Relaxed point defects in TlAcW2O8 (I-4)

Each is one defect in a periodic cell, named by the atoms that it adds and removes. Nearby atoms may have rearranged, and its site needn't be the most stable one. Unless it was free, the lattice is the bulk crystal's, which may come from another functional.

One Tl vacancy (Ac5O40Tl4W10, net moment 1 μB), relaxed in r2SCAN:
59
Lattice="6.3024 -6.3024 6.1687 6.3024 6.3024 6.1687 -6.3024 6.3024 6.1687" pbc="T T T"
Ac 2.649 -1.338 3.076
W 1.269 2.385 3.153
O -3.551 3.618 3.842
O 1.365 0.795 4.041
O 1.057 3.696 4.292
O 3.839 -0.165 5.042
O 3.708 2.645 5.091
O -1.227 2.11 5.236
O -1.302 5.081 5.229
Ac 0.043 0.014 6.123
W 3.759 1.218 6.142
Tl 2.434 5.145 6.098
W -1.218 3.652 6.223
O 2.184 1.24 7.071
O 5.279 1.397 7.079
O -2.685 3.663 7.25
O -4.803 6.233 7.228
O 4.877 6.264 7.229
O 0.224 3.749 7.278
O 3.752 -0.97 7.895
O -0.863 1.358 8.197
O 6.599 3.906 8.328
O 6.08 -3.988 8.366
O 3.587 3.556 8.425
O -1.435 6.159 8.399
O 1.518 6.504 8.364
W 2.46 -1.201 9.043
Ac 3.778 7.706 9.128
Tl 6.261 -0.149 9.168
W 5.093 3.898 9.323
Ac 1.302 2.583 9.367
W 0.055 6.334 9.361
O 2.414 0.29 10.02
O 9.866 2.658 10.003
O 0.23 4.81 10.245
O 4.973 5.503 10.182
O -0.106 7.883 10.298
O 5.316 2.625 10.491
O 2.67 3.715 11.187
O 2.428 6.642 11.236
O 0.064 1.284 11.265
O 7.622 1.205 11.377
O 7.556 4.211 11.381
O -0.006 10.992 11.38
Tl 3.876 1.162 12.265
W 2.622 5.147 12.251
W 7.508 2.647 12.354
Tl 1.04 8.663 12.421
W 0.037 12.506 12.371
O 4.196 5.157 13.193
O 1.284 4.932 13.327
O 6.054 2.568 13.406
O 8.915 2.648 13.431
O 2.47 7.39 14.028
O 7.125 5.003 14.401
O 2.797 2.655 14.585
W 3.82 7.521 15.175
Ac 4.972 3.736 15.429
O 3.879 6.007 16.117
